Relaxed crystal structures

Y2RuO5 (P63/mmc), relaxed in r2SCAN:
{"group": "P6_3/mmc", "cell": {"a": 3.651, "c": 18.515}, "sites": [["Y", "4f", "1/3", "2/3", 0.0796], ["Ru", "2b", 0, 0, 0.25], ["O", "2c", "1/3", "2/3", 0.25], ["O", "4e", 0, 0, 0.1482], ["O", "4f", "1/3", "2/3", 0.5456]]}

Y2RuO5 (Pnma), relaxed in r2SCAN:
{"group": "Pnma", "cell": {"a": 10.159, "b": 3.848, "c": 11.157}, "sites": [["Y", "4c", 0.1148, 0.25, 0.2396], ["Y", "4c", 0.1309, 0.25, 0.5706], ["Ru", "4c", 0.1709, 0.25, 0.8932], ["O", "4c", 0.4945, 0.25, 0.0944], ["O", "4c", 0.224, 0.25, 0.0571], ["O", "4c", 0.2632, 0.25, 0.7403], ["O", "4c", 0.5168, 0.25, 0.6999], ["O", "4c", 0.2759, 0.25, 0.3959]]}

Y2RuO5 (C2/m), relaxed in r2SCAN:
{"group": "I2/m", "cell": {"a": 8.191, "b": 5.799, "c": 8.935, "beta": 95.22}, "sites": [["Y", "4i", 0.326, 0.5, 0.8668], ["Y", "4i", 0.4228, 0, 0.1727], ["Ru", "4g", 0, 0.2357, 0], ["O", "8j", 0.1004, 0.2587, 0.8063], ["O", "4i", 0.1583, 0, 0.0839], ["O", "4i", 0.1523, 0.5, 0.0756], ["O", "4h", 0.5, 0.2479, 0]]}

Y2RuO5 (P42/m), relaxed in r2SCAN:
{"group": "P4_2/m", "cell": {"a": 8.389, "c": 6.068}, "sites": [["Y", "4j", 0.8266, 0.8775, 0.5], ["Y", "4j", 0.662, 0.6127, 0], ["Ru", "4i", 0.5, 0, 0.2449], ["O", "8k", 0.6265, 0.8052, 0.2611], ["O", "4j", 0.6301, 0.0862, 0], ["O", "4j", 0.6445, 0.0782, 0.5], ["O", "2e", 0, 0, 0.25], ["O", "2f", 0.5, 0.5, 0.25]]}

Y2RuO5 (P21/c), relaxed in r2SCAN:
{"group": "P2_1/c", "cell": {"a": 8.811, "b": 5.645, "c": 7.685, "beta": 100.23}, "sites": [["Y", "4e", 0.3105, 0.7529, 0.4693], ["Y", "4e", 0.0424, 0.242, 0.3761], ["Ru", "4e", 0.3502, 0.2404, 0.2088], ["O", "4e", 0.5364, 0.4341, 0.3012], ["O", "4e", 0.3458, 0.1513, 0.4597], ["O", "4e", 0.1687, 1.035, 0.1065], ["O", "4e", 0.2289, 0.525, 0.2324], ["O", "4e", 0.0704, 0.8541, 0.3947]]}

Y2RuO5 (P21/c), relaxed in r2SCAN:
{"group": "P2_1/n", "cell": {"a": 11.304, "b": 5.231, "c": 7.268, "beta": 111.25}, "sites": [["Y", "4e", 0.3711, 0.01, 0.2083], ["Y", "4e", 0.3136, 0.0821, 0.6612], ["Ru", "2a", 0, 0, 0], ["Ru", "2d", 0, 0, 0.5], ["O", "4e", 0.0714, 0.3197, 0.9568], ["O", "4e", 0.1812, 0.8254, 0.1169], ["O", "4e", 0.128, 0.2905, 0.5949], ["O", "4e", 0.1541, 0.7938, 0.5361], ["O", "4e", 0.9943, 0.1645, 0.2467]]}

Y2RuO5 (C2/c), relaxed in r2SCAN:
{"group": "C2/c", "cell": {"a": 8.086, "b": 10.8, "c": 5.505, "beta": 100.81}, "sites": [["Y", "8f", 0.1795, 0.1022, 0.0617], ["Ru", "4e", 0, 0.4211, 0.25], ["O", "4e", 0, 0.9847, 0.25], ["O", "8f", 0.1343, 0.2955, 0.1292], ["O", "8f", 0.1437, 0.4555, 0.5885]]}

Y2RuO5 (Pnma), relaxed in r2SCAN:
{"group": "Pnma", "cell": {"a": 7.259, "b": 3.772, "c": 15.124}, "sites": [["Y", "4c", 0.0757, 0.25, 0.0937], ["Y", "4c", 0.3636, 0.75, 0.2291], ["Ru", "4c", 0.1109, 0.25, 0.4342], ["O", "4c", 0.2834, 0.25, 0.3291], ["O", "4c", 0.3436, 0.25, 0.5045], ["O", "4c", 0.3858, 0.25, 0.1458], ["O", "4c", 0.0862, 0.75, 0.1783], ["O", "4c", 0.0617, 0.75, 0.4568]]}

Y2TiO5 (C2/m), no spin, relaxed in r2SCAN:
{"group": "I2/m", "cell": {"a": 8.041, "b": 5.874, "c": 8.866, "beta": 95.45}, "sites": [["Y", "4i", 0.3283, 0.5, 0.8624], ["Y", "4i", 0.4166, 0, 0.1702], ["Ti", "4g", 0, 0.2435, 0], ["O", "8j", 0.0969, 0.2636, 0.8089], ["O", "4i", 0.1481, 0, 0.0751], ["O", "4i", 0.1552, 0.5, 0.0758], ["O", "4h", 0.5, 0.2475, 0]]}

Y2TiO5 (P21/c), no spin, relaxed in r2SCAN:
{"group": "P2_1/n", "cell": {"a": 11.15, "b": 5.212, "c": 7.247, "beta": 110.83}, "sites": [["Y", "4e", 0.372, 0.0031, 0.2105], ["Y", "4e", 0.3135, 0.0814, 0.6603], ["Ti", "2a", 0, 0, 0], ["Ti", "2d", 0, 0, 0.5], ["O", "4e", 0.0713, 0.3184, 0.9576], ["O", "4e", 0.1794, 0.8259, 0.1204], ["O", "4e", 0.1248, 0.2843, 0.5991], ["O", "4e", 0.1506, 0.7923, 0.5331], ["O", "4e", 0.9951, 0.1472, 0.2448]]}

Y2RuO5 (C2/m), relaxed in r2SCAN+rVV10:
{"group": "I2/m", "cell": {"a": 8.31, "b": 5.603, "c": 8.953, "beta": 95.43}, "sites": [["Y", "4i", 0.3215, 0.5, 0.871], ["Y", "4i", 0.4293, 0, 0.1766], ["Ru", "4g", 0, 0.2179, 0], ["O", "8j", 0.1027, 0.2491, 0.8066], ["O", "4i", 0.1654, 0, 0.0916], ["O", "4i", 0.1437, 0.5, 0.0738], ["O", "4h", 0.5, 0.2481, 0]]}

Y2RuO5 (P21/c), relaxed in r2SCAN+rVV10:
{"group": "P2_1/n", "cell": {"a": 11.263, "b": 5.218, "c": 7.247, "beta": 111.2}, "sites": [["Y", "4e", 0.3717, 0.0115, 0.2084], ["Y", "4e", 0.3132, 0.0844, 0.6606], ["Ru", "2a", 0, 0, 0], ["Ru", "2d", 0, 0, 0.5], ["O", "4e", 0.0717, 0.3204, 0.9569], ["O", "4e", 0.1815, 0.8267, 0.1169], ["O", "4e", 0.1269, 0.2929, 0.5946], ["O", "4e", 0.1549, 0.795, 0.5366], ["O", "4e", 0.9946, 0.1642, 0.2468]]}

Y2RuO5 (I4/m), relaxed in r2SCAN:
{"group": "I4/m", "cell": {"a": 8.574, "c": 5.642}, "sites": [["Y", "8h", 0.3998, 0.1802, 0], ["Ru", "4e", 0, 0, 0.1894], ["O", "16i", 0.1935, 0.0989, 0.2594], ["O", "4d", 0, 0.5, 0.25]]}

Y2RuO4F (I4/m), relaxed in r2SCAN:
{"group": "I4/m", "cell": {"a": 8.537, "c": 5.698}, "sites": [["Y", "8h", 0.3818, 0.2024, 0], ["Ru", "4e", 0, 0, 0.1822], ["O", "16i", 0.2048, 0.0932, 0.2651], ["F", "4d", 0, 0.5, 0.25]]}
